Relaxed structures from a DFT study of Ru(EtCp)2 adsorbed on 4H-SiC(0001), with one OH on each top Si atom

They can include metastable forms and reference structures, such as a clean host or a free molecule. Learned potentials proposed many of the starting structures, and made any amorphous part.

A slab (C62H42O12RuSi48), relaxed in r2SCAN+rVV10 with the first 36 atoms held:
165
Lattice="10.6518 0 0 -5.3259 9.2248 0 0 0 35" pbc="T T F"
H 0 0 5
H 5.326 0 5
H 2.663 1.538 5
H 7.989 1.538 5
H 0 3.075 5
H 5.326 3.075 5
H -2.663 4.613 5
H 2.663 4.613 5
H 0 6.15 5
H 5.326 6.15 5
H -2.663 7.688 5
H 2.663 7.688 5
C 0 0 6.098
C 5.326 0 6.098
C 2.663 1.537 6.098
C 7.989 1.537 6.098
C 0 3.075 6.098
C 5.326 3.075 6.098
C -2.663 4.612 6.098
C 2.663 4.612 6.098
C 0 6.15 6.098
C 5.326 6.15 6.098
C -2.663 7.687 6.098
C 2.663 7.687 6.098
Si 3.551 0 6.729
Si 8.877 0 6.729
Si 0.888 1.537 6.729
Si 6.213 1.537 6.729
Si -1.775 3.075 6.729
Si 3.551 3.075 6.729
Si 0.888 4.612 6.729
Si 6.213 4.612 6.729
Si -1.775 6.15 6.729
Si 3.551 6.15 6.729
Si -4.438 7.687 6.729
Si 0.888 7.687 6.729
C 3.551 0.001 8.617
C 8.877 0.001 8.617
C 0.888 1.536 8.617
C 6.214 1.536 8.617
C -1.774 3.076 8.617
C 3.552 3.076 8.617
C 0.889 4.611 8.617
C 6.214 4.611 8.617
C -1.775 6.151 8.617
C 3.552 6.15 8.617
C -4.438 7.686 8.617
C 0.889 7.685 8.616
Si 2.664 1.539 9.246
Si 7.99 1.539 9.246
Si 0.001 3.073 9.246
Si 5.327 3.073 9.247
Si -2.662 4.614 9.246
Si 2.664 4.613 9.246
Si 0.001 6.147 9.246
Si 5.327 6.148 9.247
Si -2.662 7.688 9.246
Si 2.664 7.688 9.245
Si -5.325 9.223 9.246
Si 0.001 9.223 9.245
C 2.664 1.541 11.128
C 7.99 1.542 11.13
C 0.002 3.07 11.13
C 5.327 3.07 11.13
C -2.662 4.616 11.13
C 2.665 4.616 11.129
C 0.002 6.144 11.128
C 5.328 6.145 11.13
C -2.661 7.691 11.13
C 2.665 7.69 11.128
C 0.002 9.219 11.126
C 5.327 9.22 11.13
Si 1.776 0.006 11.764
Si 7.103 0.005 11.761
Si 4.439 1.529 11.762
Si 9.765 1.532 11.765
Si 1.777 3.081 11.765
Si 7.103 3.081 11.766
Si -0.886 4.605 11.764
Si 4.44 4.606 11.765
Si -3.548 6.155 11.766
Si 1.777 6.155 11.764
Si -0.885 7.68 11.762
Si 4.44 7.68 11.764
C 1.781 0.017 13.655
C 7.108 0.013 13.65
C 4.444 1.516 13.652
C 9.771 1.522 13.658
C 1.783 3.091 13.657
C 7.109 3.091 13.66
C -0.881 4.594 13.655
C 4.446 4.595 13.657
C -3.542 6.166 13.66
C 1.783 6.165 13.656
C -0.878 7.668 13.651
C 4.445 7.67 13.655
Si 2.677 1.555 14.264
Si 8.001 1.551 14.261
Si 0.014 3.056 14.267
Si 5.337 3.051 14.26
Si -2.649 4.632 14.272
Si 2.678 4.631 14.268
Si 0.015 6.128 14.264
Si 5.34 6.131 14.266
Si -2.646 7.709 14.261
Si 2.677 7.705 14.263
Si -5.313 9.205 14.265
Si 0.015 9.202 14.261
O 2.782 1.625 15.913
O 8.093 1.598 15.912
O 0.131 2.993 15.915
O 5.432 2.962 15.904
O -2.515 4.705 15.919
O 2.778 4.706 15.918
O 0.11 6.044 15.914
O 5.452 6.064 15.911
O -2.517 7.799 15.904
O 2.784 7.774 15.912
O -5.219 9.134 15.915
O 0.13 9.129 15.91
H 7.25 1.848 16.323
H 1.988 1.994 16.332
H 4.644 2.575 16.318
H 1.974 5.067 16.324
H -0.673 5.619 16.3
H 4.658 5.722 16.348
H 1.987 8.134 16.331
H -3.277 8.213 16.338
H -0.669 8.771 16.331
H 4.623 8.779 16.313
H -0.666 2.664 16.357
H 7.364 5.063 16.386
H 7.032 3.253 17.835
H 6.202 7.441 17.888
H -1.924 6.532 18.104
H 4.529 4.173 18.199
H 9.097 2.118 18.314
H 4.136 8.529 18.493
C 6.559 3.423 18.787
H -1.085 3.749 18.813
C -3.917 7.266 18.81
C -2.587 6.755 18.926
C 5.236 3.931 18.979
H 3.736 6.891 19.018
C -1.185 2.714 19.152
H -0.195 2.338 19.414
C 3.839 7.926 19.354
H 2.859 8.282 19.678
Ru 6.675 5.337 19.832
C 7.16 3.216 20.069
C 6.202 7.453 20.125
C 8.512 2.626 20.337
C -2.288 6.622 20.316
C 5.011 4.044 20.384
C 4.865 8.031 20.475
H 8.382 1.572 20.614
H -1.358 6.267 20.735
H 5 9.087 20.742
H 4.106 4.392 20.857
C 6.196 3.605 21.053
C -3.436 7.05 21.052
H -1.706 3.119 21.212
H 4.491 7.535 21.376
H 6.341 3.565 22.123
H -3.527 7.073 22.128

A slab (C62H42O12RuSi48), relaxed in r2SCAN+rVV10 with the first 36 atoms held:
165
Lattice="10.6518 0 0 -5.3259 9.2248 0 0 0 35" pbc="T T F"
H 0 0 5
H 5.326 0 5
H 2.663 1.538 5
H 7.989 1.538 5
H 0 3.075 5
H 5.326 3.075 5
H -2.663 4.613 5
H 2.663 4.613 5
H 0 6.15 5
H 5.326 6.15 5
H -2.663 7.688 5
H 2.663 7.688 5
C 0 0 6.098
C 5.326 0 6.098
C 2.663 1.537 6.098
C 7.989 1.537 6.098
C 0 3.075 6.098
C 5.326 3.075 6.098
C -2.663 4.612 6.098
C 2.663 4.612 6.098
C 0 6.15 6.098
C 5.326 6.15 6.098
C -2.663 7.687 6.098
C 2.663 7.687 6.098
Si 3.551 0 6.729
Si 8.877 0 6.729
Si 0.888 1.537 6.729
Si 6.213 1.537 6.729
Si -1.775 3.075 6.729
Si 3.551 3.075 6.729
Si 0.888 4.612 6.729
Si 6.213 4.612 6.729
Si -1.775 6.15 6.729
Si 3.551 6.15 6.729
Si -4.438 7.687 6.729
Si 0.888 7.687 6.729
C 3.55 0.001 8.617
C 8.876 0.002 8.617
C 0.888 1.537 8.617
C 6.213 1.536 8.617
C -1.775 3.076 8.617
C 3.551 3.076 8.617
C 0.888 4.611 8.617
C 6.214 4.611 8.617
C -1.775 6.151 8.617
C 3.551 6.151 8.617
C -4.438 7.686 8.617
C 0.887 7.686 8.617
Si 2.663 1.54 9.246
Si 7.989 1.539 9.246
Si 0 3.074 9.246
Si 5.326 3.073 9.247
Si -2.663 4.614 9.247
Si 2.663 4.614 9.246
Si 0 6.148 9.246
Si 5.326 6.148 9.246
Si -2.663 7.689 9.247
Si 2.663 7.689 9.245
Si -5.326 9.224 9.245
Si 0 9.223 9.246
C 2.663 1.543 11.129
C 7.988 1.542 11.13
C 0 3.071 11.13
C 5.326 3.07 11.13
C -2.663 4.617 11.13
C 2.663 4.617 11.129
C 0 6.146 11.129
C 5.326 6.146 11.129
C -2.663 7.691 11.131
C 2.662 7.693 11.128
C 0 9.22 11.129
C 5.326 9.222 11.127
Si 1.774 0.008 11.762
Si 7.101 0.007 11.765
Si 4.438 1.53 11.763
Si 9.764 1.532 11.764
Si 1.775 3.082 11.765
Si 7.102 3.082 11.766
Si -0.888 4.607 11.766
Si 4.438 4.606 11.764
Si -3.551 6.155 11.765
Si 1.776 6.157 11.763
Si -0.887 7.681 11.765
Si 4.438 7.683 11.761
C 4.443 7.674 13.65
C 1.779 0.019 13.653
C 7.106 0.017 13.658
C 4.443 1.519 13.654
C 9.769 1.522 13.655
C 1.78 3.092 13.657
C 7.107 3.093 13.659
C -0.883 4.596 13.658
C 4.443 4.595 13.655
C -3.547 6.165 13.659
C 1.782 6.168 13.653
C -0.883 7.669 13.657
Si 2.675 1.558 14.264
Si 8.001 1.557 14.267
Si 0.011 3.056 14.267
Si 5.337 3.053 14.261
Si -2.651 4.633 14.274
Si 2.675 4.633 14.265
Si 0.014 6.129 14.265
Si 5.334 6.134 14.261
Si -2.654 7.708 14.258
Si 2.676 7.707 14.262
Si -5.315 9.207 14.263
Si 0.011 9.205 14.267
O 2.787 1.63 15.912
O 8.111 1.63 15.917
O 0.106 2.974 15.917
O 5.442 2.961 15.908
O -2.511 4.695 15.917
O 2.774 4.711 15.914
O 0.14 6.054 15.913
O 5.415 6.075 15.908
O -2.558 7.795 15.904
O 2.791 7.776 15.911
O -5.212 9.135 15.912
O 0.117 9.127 15.916
H 1.993 1.989 16.338
H 7.317 2.001 16.333
H -0.689 2.581 16.311
H 4.646 2.592 16.323
H 1.972 5.077 16.32
H -0.635 5.666 16.348
H 4.583 5.778 16.309
H 1.985 8.109 16.337
H -3.356 8.165 16.317
H -0.68 8.758 16.329
H 4.639 8.775 16.326
H 7.371 5.01 16.415
H 5.496 4.402 17.754
H -2.045 6.702 17.801
H -2.39 9.13 18.225
H -1.06 4.234 18.285
H 4.85 7.05 18.288
H 2.702 5.767 18.525
H -3.952 8.397 18.615
C 5.585 4.419 18.828
C -1.849 6.276 18.774
H 2.465 7.473 18.921
C -1.327 4.97 19.03
C -3.134 9.001 19.014
C 2.97 6.556 19.231
H 1.797 0.766 19.253
H 6.473 2.409 19.267
C 4.489 6.745 19.275
C 6.097 3.354 19.63
C 5.192 5.493 19.691
Ru 7.343 5.119 19.926
C -2.071 6.933 20.027
H 4.744 7.554 19.967
H 2.582 6.268 20.21
C -2.526 8.344 20.245
C -1.218 4.811 20.445
H -1.668 8.94 20.581
C 6.025 3.761 20.997
H -0.856 3.935 20.96
C 5.465 5.076 21.032
C -1.684 6.015 21.056
H -3.243 8.359 21.072
H 6.339 3.18 21.851
H 5.277 5.663 21.919
H -1.728 6.213 22.117

A slab (C62H42O12RuSi48), relaxed in r2SCAN+rVV10 with the first 36 atoms held:
165
Lattice="10.6518 0 0 -5.3259 9.2248 0 0 0 35" pbc="T T F"
H 0 0 5
H 5.326 0 5
H 2.663 1.538 5
H 7.989 1.538 5
H 0 3.075 5
H 5.326 3.075 5
H -2.663 4.613 5
H 2.663 4.613 5
H 0 6.15 5
H 5.326 6.15 5
H -2.663 7.688 5
H 2.663 7.688 5
C 0 0 6.098
C 5.326 0 6.098
C 2.663 1.537 6.098
C 7.989 1.537 6.098
C 0 3.075 6.098
C 5.326 3.075 6.098
C -2.663 4.612 6.098
C 2.663 4.612 6.098
C 0 6.15 6.098
C 5.326 6.15 6.098
C -2.663 7.687 6.098
C 2.663 7.687 6.098
Si 3.551 0 6.729
Si 8.877 0 6.729
Si 0.888 1.537 6.729
Si 6.213 1.537 6.729
Si -1.775 3.075 6.729
Si 3.551 3.075 6.729
Si 0.888 4.612 6.729
Si 6.213 4.612 6.729
Si -1.775 6.15 6.729
Si 3.551 6.15 6.729
Si -4.438 7.687 6.729
Si 0.888 7.687 6.729
C 3.551 0.001 8.617
C 8.876 0.001 8.617
C 0.888 1.536 8.617
C 6.213 1.536 8.617
C -1.776 3.076 8.617
C 3.551 3.076 8.617
C 0.887 4.611 8.617
C 6.213 4.611 8.617
C -1.775 6.151 8.617
C 3.55 6.151 8.617
C -4.438 7.686 8.617
C 0.887 7.686 8.617
Si 2.663 1.54 9.246
Si 7.988 1.539 9.246
Si 0 3.073 9.246
Si 5.326 3.073 9.246
Si -2.663 4.614 9.246
Si 2.663 4.614 9.246
Si 0 6.148 9.247
Si 5.326 6.148 9.246
Si -2.663 7.689 9.246
Si 2.663 7.689 9.247
Si 0 9.223 9.247
Si 5.326 9.223 9.245
C 2.663 1.543 11.129
C 7.988 1.542 11.129
C 0 3.07 11.129
C 5.326 3.071 11.129
C -2.663 4.616 11.129
C 2.662 4.617 11.13
C -0.001 6.146 11.131
C 5.325 6.145 11.128
C -2.663 7.692 11.13
C 2.662 7.692 11.13
C 0 9.22 11.131
C 5.325 9.22 11.128
Si 1.774 0.008 11.762
Si 7.101 0.006 11.766
Si 4.439 1.531 11.764
Si 9.763 1.531 11.763
Si 1.775 3.082 11.764
Si 7.101 3.081 11.765
Si -0.888 4.606 11.765
Si 4.438 4.606 11.764
Si -3.552 6.156 11.762
Si 1.775 6.157 11.766
Si -0.888 7.681 11.768
Si 4.438 7.681 11.764
C 1.778 0.019 13.652
C 7.106 0.016 13.659
C 4.444 1.521 13.655
C 9.768 1.52 13.653
C 1.78 3.093 13.656
C 7.106 3.092 13.658
C -0.883 4.595 13.657
C 4.444 4.596 13.656
C -3.547 6.167 13.652
C 1.779 6.167 13.658
C -0.884 7.67 13.664
C 4.443 7.67 13.655
Si 2.675 1.557 14.262
Si 8.001 1.557 14.266
Si 0.011 3.053 14.263
Si 5.338 3.056 14.268
Si -2.653 4.634 14.265
Si 2.675 4.632 14.266
Si 0.01 6.127 14.271
Si 5.337 6.13 14.265
Si -2.657 7.708 14.26
Si 2.675 7.707 14.267
Si -5.316 9.206 14.262
Si 0.012 9.207 14.269
O 2.796 1.624 15.909
O 8.117 1.631 15.915
O 0.106 2.964 15.91
O 5.439 2.985 15.916
O -2.55 4.717 15.911
O 2.782 4.71 15.915
O 0.128 6.043 15.919
O 5.441 6.058 15.914
O -2.58 7.787 15.906
O 2.789 7.778 15.915
O -5.214 9.134 15.913
O 0.134 9.148 15.916
H 1.999 1.957 16.349
H 7.32 1.982 16.341
H -0.669 2.535 16.309
H 4.638 2.623 16.327
H 1.993 5.103 16.321
H 7.318 5.105 16.332
H 4.646 5.683 16.325
H 1.996 8.136 16.343
H -3.381 8.161 16.309
H 4.642 8.758 16.322
H -0.651 5.662 16.357
H -0.678 8.867 16.364
H -1.428 7.359 17.808
H -1.607 3.762 17.925
H 1.152 3.997 18.106
H 1.297 6.765 18.136
H 0.755 1.537 18.321
H 2.468 1.899 18.593
H 1.442 8.451 18.595
C -1.324 7.398 18.881
C 1.459 2.049 18.983
C -1.48 3.782 18.998
C 1.277 7.44 18.997
C 1.12 3.538 19.097
H 3.361 7.053 19.439
C -0.089 7.396 19.608
H -3.456 7.478 19.571
C -0.231 3.752 19.699
H 7.058 3.903 19.736
H 1.877 4.037 19.708
C -2.404 7.456 19.815
H 1.406 1.561 19.959
C 8.114 3.863 19.956
C 2.404 7.102 19.962
Ru -1.272 5.626 20.141
H 2.226 6.138 20.442
H 2.493 7.855 20.746
C -0.422 7.443 21
C -0.532 3.814 21.099
C -1.845 7.482 21.128
C -1.95 3.882 21.258
H 0.283 7.453 21.817
H 0.198 3.802 21.895
H -2.397 7.525 22.055
H 8.169 3.939 22.194

A slab (C62H42O12RuSi48), relaxed in r2SCAN+rVV10 with the first 36 atoms held:
165
Lattice="10.6518 0 0 -5.3259 9.2248 0 0 0 35" pbc="T T F"
H 0 0 5
H 5.326 0 5
H 2.663 1.538 5
H 7.989 1.538 5
H 0 3.075 5
H 5.326 3.075 5
H -2.663 4.613 5
H 2.663 4.613 5
H 0 6.15 5
H 5.326 6.15 5
H -2.663 7.688 5
H 2.663 7.688 5
C 0 0 6.098
C 5.326 0 6.098
C 2.663 1.537 6.098
C 7.989 1.537 6.098
C 0 3.075 6.098
C 5.326 3.075 6.098
C -2.663 4.612 6.098
C 2.663 4.612 6.098
C 0 6.15 6.098
C 5.326 6.15 6.098
C -2.663 7.687 6.098
C 2.663 7.687 6.098
Si 3.551 0 6.729
Si 8.877 0 6.729
Si 0.888 1.537 6.729
Si 6.213 1.537 6.729
Si -1.775 3.075 6.729
Si 3.551 3.075 6.729
Si 0.888 4.612 6.729
Si 6.213 4.612 6.729
Si -1.775 6.15 6.729
Si 3.551 6.15 6.729
Si -4.438 7.687 6.729
Si 0.888 7.687 6.729
C 3.551 0.001 8.617
C 8.876 0.002 8.617
C 0.888 1.536 8.617
C 6.214 1.536 8.617
C -1.775 3.076 8.617
C 3.551 3.077 8.617
C 0.888 4.611 8.617
C 6.214 4.612 8.617
C -1.775 6.151 8.617
C 3.551 6.152 8.617
C -4.438 7.686 8.617
C 0.888 7.686 8.617
Si 2.663 1.54 9.245
Si 7.989 1.54 9.247
Si 0 3.074 9.246
Si 5.327 3.074 9.247
Si -2.663 4.614 9.247
Si 2.663 4.614 9.246
Si 0 6.148 9.246
Si 5.326 6.149 9.246
Si -2.663 7.689 9.246
Si 2.663 7.689 9.246
Si -5.326 9.223 9.246
Si 0 9.223 9.246
C 2.663 1.543 11.128
C 7.989 1.544 11.131
C 0 3.071 11.129
C 5.327 3.071 11.13
C -2.663 4.617 11.132
C 2.663 4.618 11.129
C 0 6.145 11.129
C 5.326 6.146 11.129
C -2.662 7.692 11.129
C 2.663 7.692 11.13
C 0 9.221 11.129
C 5.326 9.221 11.129
Si 1.775 0.007 11.762
Si 7.101 0.007 11.764
Si 4.438 1.531 11.763
Si 9.765 1.532 11.763
Si 1.775 3.082 11.764
Si 7.101 3.083 11.769
Si -0.887 4.606 11.765
Si 4.438 4.607 11.763
Si -3.55 6.157 11.765
Si 1.775 6.157 11.765
Si -0.887 7.681 11.763
Si 4.438 7.682 11.764
C 1.78 0.019 13.653
C 7.107 0.018 13.656
C 4.442 1.52 13.653
C 9.77 1.521 13.653
C 1.78 3.093 13.656
C 7.106 3.094 13.666
C -0.882 4.596 13.656
C 4.442 4.596 13.652
C -3.545 6.17 13.657
C 1.78 6.168 13.657
C -0.881 7.671 13.654
C 4.443 7.671 13.656
Si 2.674 1.558 14.262
Si 8.003 1.556 14.267
Si 0.012 3.055 14.266
Si 5.333 3.056 14.264
Si -2.65 4.638 14.271
Si 2.675 4.633 14.265
Si 0.012 6.131 14.268
Si 5.336 6.129 14.262
Si -2.65 7.711 14.261
Si 2.675 7.707 14.266
Si -5.314 9.206 14.263
Si 0.012 9.206 14.263
O 2.779 1.629 15.912
O 8.141 1.612 15.913
O 0.11 2.966 15.915
O 5.406 2.976 15.913
O -2.515 4.722 15.913
O 2.78 4.704 15.914
O 5.432 6.043 15.908
O 0.113 6.056 15.917
O -2.538 7.802 15.908
O 2.774 7.781 15.915
O -5.202 9.134 15.912
O 0.119 9.135 15.912
H 1.982 1.995 16.327
H -0.669 2.541 16.31
H 4.602 2.595 16.304
H 1.992 5.084 16.332
H 4.652 5.639 16.321
H -0.687 5.687 16.327
H 1.972 8.136 16.327
H -3.305 8.227 16.324
H -0.687 8.786 16.323
H 4.644 8.8 16.335
H 7.347 1.914 16.379
H 7.381 5.106 16.384
H 6.597 3.422 17.846
H 6.289 7.031 17.828
H -1.388 3.814 18.079
H 3.904 6.737 18.138
H -1.752 7.435 18.384
C 7.159 3.472 18.767
H 4.32 5.138 18.773
C -3.922 7.081 18.812
C -2.083 3.679 18.893
C 3.851 6.095 19.019
C -2.538 7.287 19.109
H 2.795 5.917 19.228
Ru 7.509 5.327 19.854
C 6.02 6.914 20.045
C 6.616 3.359 20.083
C 4.543 6.74 20.215
H 5.578 3.189 20.331
C -1.765 3.691 20.285
H 4.093 7.724 20.401
C -2.384 7.255 20.528
H -0.778 3.83 20.701
C 7.68 3.497 21.032
H 4.363 6.148 21.117
C -3.672 7.026 21.103
H -1.458 7.382 21.068
H -3.895 6.956 22.158
C 7.548 3.371 22.518
H 7.623 2.31 22.787
H 6.54 3.686 22.805
H -2.111 5.221 23.035
H -1.057 3.809 23.097
C -2.068 4.164 23.303
H -2.237 4.07 24.377

The free adsorbate (C14H18Ru), relaxed in r2SCAN+rVV10:
33
C14H18Ru
Ru -0.001 0 -0.023
C 0.068 1.925 -1.044
C -0.414 2.125 0.29
C -1.717 2.737 0.698
C -2.862 2.469 -0.271
C 0.625 1.7 1.179
C 1.735 1.245 0.404
C 1.388 1.382 -0.975
H -0.473 2.143 -1.952
H -1.978 2.366 1.693
H -1.578 3.82 0.804
H -2.66 2.901 -1.253
H -3.792 2.906 0.095
H -3.008 1.396 -0.402
H 0.573 1.729 2.258
H 2.671 0.872 0.791
H 2.013 1.127 -1.817
C -0.128 -1.911 -1.064
C 0.429 -2.128 0.238
C 1.753 -2.745 0.563
C 2.841 -2.464 -0.466
C -0.558 -1.715 1.19
C -1.71 -1.251 0.485
C -1.441 -1.37 -0.913
H 0.361 -2.117 -2.004
H 2.07 -2.388 1.547
H 1.62 -3.83 0.661
H 2.98 -1.389 -0.59
H 2.584 -2.881 -1.441
H 3.79 -2.905 -0.159
H -0.444 -1.759 2.263
H -2.622 -0.883 0.93
H -2.113 -1.103 -1.714
